Relaxed surfaces of Nb3N5 (Cmcm)

Miller indices refer to the conventional cell with roughly a = 3.9 Å, b = 10.3 Å, c = 10.3 Å. A slab's termination, or an adsorbate's site, needn't be the most stable one. Unless it was free, the lattice is the bulk crystal's, which may come from another functional.

A (110) slab (30 N and 18 Nb atoms), relaxed in r2SCAN:
48
Lattice="5.5049 0 0 0 10.3194 0 0 0 24.2449" pbc="T T F"
N 1.39 5.94 7.368
N 1.39 9.539 7.368
N 2.053 2.58 7.738
Nb 2.191 7.74 7.921
Nb 2.744 0.63 8.133
Nb 2.744 4.53 8.133
N 3.8 6.427 8.289
N 3.8 9.052 8.289
N 4.705 1.218 8.577
N 4.705 3.941 8.577
Nb 5.449 5.762 8.843
Nb 5.449 9.717 8.843
Nb 0.568 2.58 9.137
N 1.074 7.74 9.422
N 1.748 0.719 9.678
N 1.748 4.441 9.678
N 5.336 5.936 10.97
N 5.336 9.543 10.97
N 0.526 2.58 11.233
Nb 0.851 7.74 11.464
Nb 1.504 0.602 11.729
Nb 1.504 4.558 11.729
N 2.327 6.388 12.008
N 2.327 9.091 12.008
N 3.26 1.228 12.237
N 3.26 3.931 12.237
Nb 4.083 5.762 12.516
Nb 4.083 9.717 12.516
Nb 4.736 2.58 12.781
N 5.061 7.74 13.011
N 0.25 0.777 13.275
N 0.25 4.383 13.275
N 3.839 5.879 14.567
N 3.839 9.6 14.567
N 4.512 2.58 14.823
Nb 5.019 7.74 15.108
Nb 0.137 0.602 15.401
Nb 0.137 4.557 15.401
N 0.882 6.378 15.668
N 0.882 9.101 15.668
N 1.787 1.267 15.956
N 1.787 3.893 15.956
Nb 2.843 5.79 16.112
Nb 2.843 9.69 16.112
Nb 3.396 2.58 16.324
N 3.534 7.74 16.507
N 4.196 0.78 16.877
N 4.196 4.38 16.877

A (023) slab (40 N and 24 Nb atoms), relaxed in r2SCAN:
64
Lattice="3.8636 0 0 1.9318 18.5913 0 0 0 25.9421" pbc="T T F"
N 3.863 3.084 7.44
N 1.931 9.064 7.871
N 3.863 6.508 7.997
N 1.931 0.654 8.227
Nb 1.931 7.19 8.329
N 1.931 12.92 8.252
Nb 3.862 1.471 8.458
Nb 3.863 4.437 8.741
Nb 1.932 10.767 8.703
Nb 3.863 13.439 8.845
N 3.863 11.189 9.063
N 1.931 4.937 9.193
N 3.863 15.412 9.176
Nb 3.863 17.461 9.272
N 1.931 17.914 9.571
N 3.863 2.592 10
N 1.93 7.446 10.27
N 1.932 10.619 10.771
N 3.863 13.252 10.783
N 3.863 5.066 11.121
Nb 1.932 5.576 11.166
Nb 3.864 11.146 11.185
N 3.863 17.331 11.275
Nb 3.864 15.086 11.405
Nb 1.931 17.808 11.71
Nb 1.932 8.548 11.838
N 1.932 15.513 11.823
Nb 3.863 3.136 11.925
N 3.864 9.211 11.991
N 3.866 1.061 12.209
N 1.932 3.687 12.385
N 1.933 6.843 12.831
N 3.863 11.716 13.111
N 3.864 14.872 13.557
N 1.93 17.497 13.733
N 1.932 9.348 13.951
Nb 1.932 15.423 14.017
N 3.863 3.046 14.119
Nb 3.863 10.011 14.104
Nb 3.865 0.751 14.232
Nb 1.931 3.473 14.537
N 1.932 1.228 14.667
Nb 1.932 7.413 14.757
Nb 3.864 12.983 14.777
N 1.932 13.493 14.821
N 1.932 5.307 15.159
N 3.864 7.94 15.171
N 3.865 11.113 15.672
N 1.933 15.967 15.942
N 3.864 0.644 16.371
Nb 1.932 1.098 16.67
N 3.864 13.622 16.749
N 1.933 3.147 16.766
N 1.932 7.37 16.879
Nb 1.932 5.12 17.097
Nb 3.864 7.792 17.239
Nb 1.932 14.122 17.201
Nb 1.933 17.088 17.484
Nb 3.864 11.369 17.613
N 3.864 5.639 17.69
N 3.864 17.905 17.715
N 1.933 12.051 17.945
N 3.864 9.494 18.071
N 1.932 15.475 18.502

A (100) slab (60 N and 36 Nb atoms), relaxed in r2SCAN:
96
Lattice="10.3096 0 0 0 10.3194 0 0 0 24.4389" pbc="T T F"
N 0.435 1.225 7.318
N 0.435 3.935 7.318
N 9.875 6.384 7.318
N 9.875 9.095 7.318
N 3.073 0.841 7.351
N 8.024 2.58 7.409
N 3.073 4.319 7.351
N 7.236 6.001 7.351
N 2.285 7.74 7.409
N 7.236 9.478 7.351
Nb 8.917 0.617 7.523
Nb 8.917 4.543 7.523
Nb 1.392 5.777 7.523
Nb 1.392 9.703 7.523
Nb 2.038 2.58 7.565
Nb 8.271 7.74 7.565
Nb 3.791 0.628 9.176
N 5.665 1.213 9.187
Nb 7.218 2.58 9.194
N 5.665 3.946 9.187
Nb 3.791 4.532 9.176
Nb 6.518 5.787 9.176
N 4.644 6.373 9.187
Nb 3.092 7.74 9.194
N 4.644 9.106 9.187
Nb 6.518 9.692 9.176
N 8.399 0.722 9.337
N 8.399 4.438 9.337
N 1.911 5.881 9.337
N 1.911 9.598 9.337
N 2.609 2.58 9.36
N 7.701 7.74 9.36
N 3.177 0.785 11.222
N 7.889 2.58 11.213
N 3.177 4.374 11.222
N 7.133 5.945 11.222
N 2.421 7.74 11.213
N 7.133 9.534 11.222
Nb 8.961 0.606 11.338
N 0.475 1.229 11.342
N 0.475 3.93 11.342
Nb 8.961 4.553 11.338
Nb 1.348 5.766 11.338
N 9.834 6.389 11.342
N 9.834 9.09 11.342
Nb 1.348 9.713 11.338
Nb 2.055 2.58 11.362
Nb 8.255 7.74 11.362
Nb 3.807 0.606 13.101
N 5.63 1.229 13.097
Nb 7.21 2.58 13.077
N 5.63 3.93 13.097
Nb 3.807 4.553 13.101
Nb 6.503 5.766 13.101
N 4.679 6.389 13.097
Nb 3.1 7.74 13.077
N 4.679 9.09 13.097
Nb 6.503 9.713 13.101
N 8.332 0.785 13.217
N 2.734 2.58 13.226
N 8.332 4.374 13.217
N 1.978 5.945 13.217
N 7.576 7.74 13.226
N 1.978 9.534 13.217
N 3.244 0.722 15.102
N 7.764 2.58 15.079
N 3.244 4.438 15.102
N 7.066 5.881 15.102
N 2.546 7.74 15.079
N 7.066 9.598 15.102
Nb 2.063 2.58 15.245
Nb 8.247 7.74 15.245
Nb 8.946 0.628 15.263
N 0.51 1.213 15.252
N 0.51 3.946 15.252
Nb 8.946 4.532 15.263
Nb 1.364 5.787 15.263
N 9.799 6.373 15.252
N 9.799 9.106 15.252
Nb 1.364 9.692 15.263
Nb 3.762 0.617 16.916
Nb 7.193 2.58 16.874
Nb 3.762 4.543 16.916
Nb 6.547 5.777 16.916
Nb 3.117 7.74 16.874
Nb 6.547 9.703 16.916
N 2.869 2.58 17.03
N 7.44 7.74 17.03
N 8.228 0.841 17.088
N 5.589 1.225 17.121
N 5.589 3.935 17.121
N 8.228 4.319 17.088
N 2.082 6.001 17.088
N 4.72 6.384 17.121
N 4.72 9.095 17.121
N 2.082 9.478 17.088

A (001) slab (20 N and 12 Nb atoms), relaxed in r2SCAN:
32
Lattice="3.8636 0 0 0 10.3096 0 0 0 25.0994" pbc="T T F"
N 1.932 7.859 7.275
Nb 0 8.281 7.676
N 1.932 4.71 8.687
N 0 9.849 8.748
N 1.932 1.887 9.22
N 0 7.112 9.174
Nb 1.932 6.442 9.317
Nb 0 1.383 9.539
Nb 1.932 3.718 10.31
N 0 3.152 10.737
N 1.932 8.34 10.703
Nb 0 8.936 10.702
N 1.932 5.626 11.144
N 0 0.457 11.254
Nb 1.932 7.191 12.412
N 0 7.843 12.482
N 1.932 2.689 12.617
Nb 0 2.036 12.688
N 1.932 5.611 13.845
N 0 0.471 13.955
N 0 3.185 14.396
Nb 1.932 3.781 14.398
N 1.932 8.307 14.363
Nb 0 8.872 14.789
Nb 1.932 6.538 15.561
Nb 0 1.288 15.783
N 1.932 1.957 15.925
N 0 7.042 15.88
N 1.932 4.694 16.351
N 0 9.864 16.412
Nb 1.932 3.126 17.424
N 0 2.704 17.825
